Relaxed structures: P21/m HfTe3(001) on Pm-3m ScAl3(100)

3 cells of HfTe3(001) on 4 of ScAl3(100), with [100] along [011]; the film is strained by −2.1% and −2.2% in the plane and +1.6% along its normal. The learned potential PET-MAD placed the film on the substrate, for up to three pairs of terminations. DFT then relaxed up to 6 Å on each side of the interface, with the rest of the substrate held and the rest of the film rigid, and the same atoms of each slab alone.

The interface (36 Al, 12 Hf, 12 Sc and 36 Te atoms), relaxed in r2SCAN+rVV10:
96
Lattice="4.0794 4.0794 0 -8.1589 8.1589 0 0 0 43.2" pbc="T T F"
Al 0.001 2.037 6.68
Al -2.042 4.082 6.68
Al 2.038 4.082 6.68
Al -4.079 6.117 6.68
Al 0.001 6.117 6.68
Al -6.121 8.161 6.68
Al -2.042 8.161 6.68
Al -4.079 10.196 6.68
Al -2.041 2.041 8.721
Al 2.039 2.041 8.721
Al -6.12 6.12 8.721
Al -2.041 6.12 8.721
Sc -0.002 4.078 8.78
Sc 4.077 4.078 8.78
Sc -4.081 8.158 8.78
Sc -0.002 8.158 8.78
Al -0.002 2.039 10.809
Al -2.039 4.08 10.81
Al 2.04 4.08 10.81
Al -4.082 6.118 10.809
Al -0.002 6.118 10.809
Al -6.119 8.159 10.81
Al -2.039 8.159 10.81
Al -4.082 10.198 10.809
Sc 0 0 12.854
Al -2.034 2.034 12.857
Al 2.039 2.04 12.884
Sc -4.08 4.079 12.865
Sc 0.004 4.075 12.856
Al -6.125 6.125 12.857
Al -2.04 6.119 12.867
Sc -4.083 8.162 12.856
Al -2.02 4.049 14.914
Al -4.109 6.138 14.913
Al 0.031 6.1 14.914
Al -2.058 8.189 14.913
Al 0.007 2.005 14.966
Al 2.075 4.073 14.966
Al -6.154 8.165 14.966
Al -4.085 10.233 14.966
Al -2.039 6.12 16.735
Al 2.041 2.04 16.79
Al -2.057 2.058 16.802
Al -6.1 6.101 16.802
Sc -4.078 4.079 17.01
Sc 0.045 4.035 17.073
Sc -4.123 8.204 17.072
Sc 0.001 0 17.449
Te -0.346 2.394 19.577
Te 1.691 4.431 19.576
Te -3.054 5.099 19.624
Te -1.014 7.139 19.625
Te -5.759 7.807 19.576
Te -3.722 9.844 19.577
Hf -8.153 8.159 21.247
Hf -2.714 2.721 21.312
Hf -5.432 5.439 21.312
Te -0.671 4.756 22.428
Te -3.398 7.482 22.428
Te -6.114 10.198 22.436
Te -1.343 1.35 23.454
Te -4.073 4.08 23.48
Te -6.803 6.81 23.454
Hf 0.686 3.398 24.635
Hf -2.034 6.118 24.635
Hf -4.754 8.837 24.635
Te 0.344 5.744 26.313
Te -2.376 8.463 26.313
Te -5.095 11.183 26.313
Te 1.037 1.073 26.356
Te -1.682 3.792 26.356
Te -4.402 6.512 26.356
Te -1.338 1.356 29.746
Te -4.058 4.076 29.746
Te -6.778 6.795 29.746
Te 0.734 3.47 29.796
Te -1.985 6.189 29.796
Te -4.705 8.909 29.796
Hf 0.392 5.82 31.471
Hf -2.328 8.54 31.471
Hf -5.048 11.259 31.471
Te -1.652 3.782 32.649
Te -4.371 6.502 32.649
Te -7.091 9.221 32.649
Te 1.754 4.464 33.679
Te -0.966 7.184 33.679
Te -3.685 9.903 33.679
Hf -0.293 2.419 34.862
Hf -3.012 5.139 34.862
Hf -5.732 7.858 34.862
Te -0.651 4.785 36.54
Te -3.37 7.505 36.54
Te -6.09 10.225 36.54
Te -2.653 2.777 36.559
Te -5.372 5.497 36.559
Te -8.092 8.217 36.559

The strained slab of P21/m HfTe3(001) alone (12 Hf and 36 Te atoms), relaxed in r2SCAN+rVV10:
48
Lattice="4.0794 4.0794 0 -8.1589 8.1589 0 0 0 30.24" pbc="T T F"
Te -0.365 2.354 6.608
Te 1.746 4.452 6.598
Te -3.084 5.073 6.607
Te -0.974 7.172 6.598
Te -5.803 7.793 6.608
Te -3.693 9.891 6.597
Hf -2.71 2.722 8.341
Hf -5.43 5.441 8.341
Hf -8.149 8.161 8.341
Te -0.672 4.761 9.503
Te -3.392 7.481 9.503
Te -6.111 10.2 9.503
Te -1.349 1.362 10.53
Te -4.069 4.082 10.531
Te -6.789 6.801 10.53
Hf 0.689 3.401 11.702
Hf -2.03 6.121 11.702
Hf -4.75 8.84 11.702
Te 1.041 1.075 13.423
Te -1.678 3.795 13.423
Te 0.348 5.746 13.38
Te -4.398 6.515 13.423
Te -2.372 8.466 13.38
Te -5.091 11.186 13.38
Te -1.335 1.359 16.813
Te -4.054 4.079 16.813
Te -6.774 6.798 16.813
Te 0.738 3.473 16.863
Te -1.982 6.192 16.863
Te -4.701 8.912 16.863
Hf 0.395 5.823 18.538
Hf -2.324 8.542 18.538
Hf -5.044 11.262 18.538
Te -1.648 3.785 19.716
Te -4.367 6.505 19.716
Te -7.087 9.224 19.716
Te 1.758 4.467 20.746
Te -0.962 7.187 20.746
Te -3.681 9.906 20.746
Hf -0.289 2.422 21.929
Hf -3.009 5.141 21.929
Hf -5.728 7.861 21.929
Te -2.649 2.78 23.626
Te -0.647 4.788 23.607
Te -5.368 5.5 23.626
Te -3.367 7.508 23.607
Te -8.088 8.22 23.626
Te -6.086 10.227 23.607

The interface (36 Al, 12 Hf, 12 Sc and 36 Te atoms), relaxed in r2SCAN+rVV10:
96
Lattice="4.0794 4.0794 0 -8.1589 8.1589 0 0 0 43.2" pbc="T T F"
Sc 0 0.003 6.693
Al -2.04 2.045 6.671
Al 2.039 2.045 6.671
Sc -4.08 4.083 6.693
Sc 0 4.083 6.693
Al -6.12 6.124 6.671
Al -2.04 6.124 6.671
Sc -4.08 8.162 6.693
Al 0 2.043 8.7
Al -2.038 4.086 8.7
Al 2.042 4.086 8.7
Al -4.079 6.122 8.7
Al 0 6.122 8.7
Al -6.117 8.165 8.7
Al -2.038 8.165 8.7
Al -4.079 10.202 8.7
Sc 0 0.001 10.775
Al -2.039 2.042 10.768
Al 2.041 2.042 10.768
Sc -4.08 4.08 10.775
Sc 0 4.08 10.775
Al -6.118 6.121 10.768
Al -2.039 6.121 10.768
Sc -4.08 8.16 10.775
Al 0.005 2.035 12.825
Al -2.03 4.079 12.806
Al 2.045 4.076 12.825
Al -4.081 6.13 12.806
Al 0.002 6.111 12.806
Al -6.125 8.166 12.825
Al -2.049 8.163 12.806
Al -4.085 10.206 12.825
Sc -4.08 4.081 14.778
Sc 0 0.002 14.905
Al -2.033 2.034 14.857
Al 2.04 2.042 14.906
Sc -0.007 4.088 14.876
Al -6.126 6.128 14.857
Sc -4.072 8.153 14.876
Al -2.04 6.121 14.972
Al 0.001 2.072 16.902
Al -2.089 3.997 16.851
Al 2.01 4.08 16.902
Al -4.164 6.072 16.851
Al 0.084 6.17 16.851
Al -6.09 8.162 16.902
Al -1.991 8.245 16.85
Al -4.08 10.171 16.902
Te -3.066 5.101 19.396
Te -1.017 7.149 19.397
Te -0.312 2.346 19.626
Te 1.737 4.396 19.625
Te -5.821 7.854 19.626
Te -3.771 9.903 19.626
Hf -0.679 4.763 21.2
Hf -3.404 7.487 21.2
Hf 2.038 2.046 21.319
Te -0.003 0.005 22.431
Te -2.733 2.735 22.368
Te -5.433 5.434 22.368
Te 0.654 3.431 23.429
Te -2.041 6.125 23.38
Te -4.737 8.82 23.429
Hf -1.362 1.364 24.589
Hf -4.082 4.084 24.589
Hf -6.801 6.803 24.589
Te 3.069 3.118 26.31
Te -1.704 3.709 26.267
Te 0.35 5.838 26.31
Te -4.423 6.429 26.267
Te -2.37 8.557 26.31
Te -7.143 9.149 26.267
Te 0.694 3.401 29.7
Te -2.026 6.121 29.7
Te -4.746 8.841 29.7
Te -1.313 1.436 29.75
Te -4.033 4.155 29.75
Te -6.753 6.875 29.75
Hf 1.064 1.066 31.425
Hf -1.656 3.786 31.425
Hf -4.375 6.505 31.425
Te 3.1 3.108 32.603
Te 0.38 5.827 32.603
Te -2.339 8.547 32.603
Te -0.293 2.43 33.633
Te -3.013 5.15 33.633
Te -5.733 7.869 33.633
Hf 1.739 4.464 34.816
Hf -0.981 7.184 34.816
Hf -3.7 9.904 34.816
Te 0.021 0.032 36.494
Te 2.099 2.103 36.514
Te -2.698 2.751 36.494
Te -0.621 4.823 36.514
Te -5.418 5.471 36.494
Te -3.34 7.543 36.514
